Relaxed surfaces of Al2SnO4 (Ama2)

Miller indices refer to the conventional cell with roughly a = 8.4 Å, b = 9.4 Å, c = 5.1 Å. A slab's termination, or an adsorbate's site, needn't be the most stable one. Unless it was free, the lattice is the bulk crystal's, which may come from another functional.

A (100) slab (8 Al, 16 O and 4 Sn atoms), relaxed in r2SCAN+rVV10 with the first 11 atoms held:
28
Lattice="5.0076 0 0 2.5038 4.6701 0 0 0 29.3172" pbc="T T F"
O 4.252 2.844 12.797
Al 2.507 3.075 12.908
O 4.503 0 13.348
Al 5.011 1.595 13.789
O 1.748 1.826 13.9
Sn 2.618 0.437 15.418
O 4.303 1.72 15.418
O 1.748 1.826 16.936
Al 5.011 1.595 17.047
O 4.503 0 17.487
Al 2.507 3.075 17.927
O 4.228 1.778 7.163
Sn 2.819 0.385 7.253
Al 4.993 1.551 8.697
O 1.742 1.681 8.726
O 6.914 4.564 9.038
Al 2.501 3.007 9.614
O 4.251 2.78 9.779
O 1.822 2.982 11.264
Sn 5.095 4.192 11.263
O 4.25 2.841 18.044
O 1.775 2.918 19.543
Sn 5.151 4.265 19.568
O 4.247 2.85 21.066
Al 2.503 3.043 21.188
O 7.005 4.668 21.499
Al 5.172 1.52 21.672
O 1.735 1.851 22.153

A (100) slab (16 Al, 32 O and 8 Sn atoms), relaxed in r2SCAN+rVV10:
56
Lattice="5.0076 0 0 0 9.3402 0 0 0 30.8354" pbc="T T F"
O 4.266 1.79 7.131
Sn 2.891 0.383 7.317
Al 0.038 1.636 8.662
O 1.794 1.705 8.73
O 4.142 6.54 8.661
O 4.406 0.011 9.073
Al 2.576 6.148 9.122
O 1.983 4.582 9.262
Al 4.929 7.756 9.582
Al 2.552 2.991 9.668
O 1.665 7.504 9.721
O 4.298 2.788 9.804
Sn 0.139 4.204 11.207
O 1.824 2.926 11.301
O 4.27 7.69 11.252
Sn 2.578 8.951 11.316
O 4.258 2.873 12.811
O 1.73 7.532 12.782
Al 2.515 3.097 12.927
Al 4.99 7.775 12.883
O 4.487 0.032 13.324
O 2.002 4.691 13.359
Al 0 1.621 13.792
Al 2.498 6.288 13.786
O 1.748 1.842 13.917
O 4.24 6.531 13.881
Sn 2.61 0.463 15.446
O 4.297 1.741 15.422
Sn 0.106 5.133 15.39
O 1.793 6.412 15.413
O 4.251 6.512 16.918
Al 5.001 1.618 17.05
O 1.737 1.861 16.954
Al 2.504 6.291 17.044
O 4.506 0.021 17.476
O 1.983 4.702 17.511
Al 0.011 7.767 17.909
Al 2.486 3.105 17.952
O 1.754 7.543 18.024
O 4.234 2.861 18.054
Sn 0.074 4.281 19.519
O 4.328 7.596 19.535
O 1.766 3.02 19.583
Sn 2.642 8.874 19.629
O 1.794 7.458 21.031
O 4.169 2.834 21.114
Al 0.048 7.661 21.168
Al 2.425 3.085 21.253
O 4.487 9.252 21.574
Al 0.073 1.478 21.714
O 1.902 4.681 21.763
O 4.297 6.375 22.105
O 1.638 1.87 22.175
Al 2.541 6.306 22.173
Sn 0.387 5.053 23.518
O 1.762 6.46 23.704

A (010) slab (12 Al, 24 O and 6 Sn atoms), relaxed in r2SCAN+rVV10 with the first 14 atoms held:
42
Lattice="5.0076 0 0 0 8.2777 0 0 0 27.1321" pbc="T T F"
Al 2.507 4.579 11.81
Al 2.507 7.837 11.81
O 1.799 6.208 11.935
O 4.252 4.69 12.041
O 4.252 7.726 12.041
O 1.748 0.551 13.059
O 1.748 3.588 13.059
O 4.303 2.069 13.165
Al 0.003 0.44 13.29
Al 0.003 3.699 13.29
Sn 2.618 2.069 14.449
O 4.503 0 14.885
O 4.503 4.139 14.885
Sn 2.618 6.208 15.322
O 4.208 6.208 6.942
O 1.582 4.529 7.331
O 1.582 7.888 7.331
Al 4.945 4.775 7.416
Al 4.945 7.642 7.416
O 4.099 0.549 8.361
O 4.099 3.59 8.361
Al 2.352 0.433 8.608
O 1.695 2.069 8.644
Al 2.352 3.706 8.608
Sn 4.952 2.069 9.757
O 1.924 4.229 10.218
O 1.924 8.188 10.218
Sn 0.163 6.208 10.647
Al 0.011 4.568 16.478
Al 0.011 7.848 16.478
O 1.766 4.61 16.631
O 4.328 6.208 16.64
O 1.766 7.807 16.631
O 4.266 0.565 17.742
O 4.266 3.574 17.742
Al 2.517 0.365 18.007
Al 2.517 3.774 18.007
O 1.895 2.069 18.131
Sn 0.033 2.069 19.134
O 2.026 4.622 19.419
O 2.026 7.795 19.419
Sn 1.215 6.208 20.304

A (011) slab (12 Al, 24 O and 6 Sn atoms), relaxed in r2SCAN+rVV10 with the first 14 atoms held:
42
Lattice="5.299 0 0 0 8.2777 0 0 0 26.1753" pbc="T T F"
Sn 3.677 6.208 11.553
O 0.783 0.551 11.856
O 0.783 3.588 11.856
Sn 4.447 2.069 11.966
O 1.75 6.208 12.431
Al 1.526 4.579 13.115
Al 1.526 7.837 13.115
O 3.171 0 13.42
O 3.171 4.139 13.42
O 4.782 2.069 14.057
O 0.498 4.69 14.544
O 0.498 7.726 14.544
Al 4.337 0.44 14.622
Al 4.337 3.699 14.622
Sn 1.712 2.069 7.286
O 2.989 0.603 7.729
O 2.989 3.536 7.729
Sn 0.803 6.208 7.741
O 3.933 6.208 7.978
Al 3.821 4.602 8.714
Al 3.821 7.815 8.714
O 0.258 4.6 9.138
O 0.258 7.816 9.138
O 1.376 2.069 9.606
Al 1.383 0.422 10.162
Al 1.383 3.717 10.162
O 2.883 4.675 10.244
O 2.883 7.741 10.244
Sn 1.305 6.208 15.858
Sn 2.126 2.069 16.193
O 3.702 0.558 16.295
O 3.702 3.581 16.295
O 4.677 6.208 16.762
Al 4.447 4.648 17.546
Al 4.447 7.768 17.546
O 0.777 4.165 17.814
O 0.777 8.251 17.814
O 2.338 2.069 18.594
Al 2.115 0.384 18.712
Al 2.115 3.755 18.712
O 3.479 4.665 18.969
O 3.479 7.752 18.969

A (211) slab (16 Al, 32 O and 8 Sn atoms), relaxed in r2SCAN+rVV10 with the first 22 atoms held:
56
Lattice="5.299 0 0 -0.5667 12.1009 0 0 0 25.9576" pbc="T T F"
O 2.605 3.544 11.233
O -0.328 9.594 11.233
Al 3.325 10.119 11.345
Sn 0.744 0.271 11.465
O -0.069 2.348 11.599
Sn 3.88 6.02 11.748
Al 0.838 8.417 11.734
O 3.55 11.731 12.066
Al 3.77 2.969 12.376
O 2.297 9.152 12.404
O 0.216 7.139 12.78
O 4.215 4.495 13.178
O 3.149 1.843 13.584
Al 3.892 0.246 13.722
O 0.239 0.325 14.252
O 2.605 6.375 14.252
Al 0.959 6.899 14.364
Sn 3.11 9.153 14.484
O 2.297 11.229 14.618
Sn 1.514 2.801 14.767
Al 3.77 5.197 14.753
O 1.183 8.512 15.085
O 4.965 0.275 7.326
O 2.602 8.108 7.655
Al 3.386 6.702 8.096
O -0.264 6.449 8.163
Al 0.791 1.062 8.375
O 2.506 0.818 8.474
Sn 1.195 9.229 8.54
Al 3.321 11.851 8.64
Sn 3.109 3.104 8.697
O 2.394 5.426 8.755
O 1.047 2.819 9
Al 0.895 6.137 9.376
O 2.752 10.416 9.638
O 5.114 0.448 9.729
O 1.266 7.682 10.178
O 0.208 5.057 10.633
Al 0.924 3.453 10.673
O -0.054 5.917 15.446
Al 0.838 11.873 15.422
O 3.063 4.004 15.829
O 1.735 1.335 16.259
O 0.422 10.685 16.729
Al 0.945 8.967 16.78
O 0.064 3.454 17.396
Sn 0.747 5.533 17.445
Al 3.639 3.849 17.506
O 2.462 8.529 17.496
Al 3.61 7.331 17.699
O -0.136 7.971 17.667
Al 1.214 2.11 17.823
O 3.919 5.626 17.925
Sn 4.325 11.241 18.298
O 2.564 2.959 18.449
O 0.405 0.847 18.672
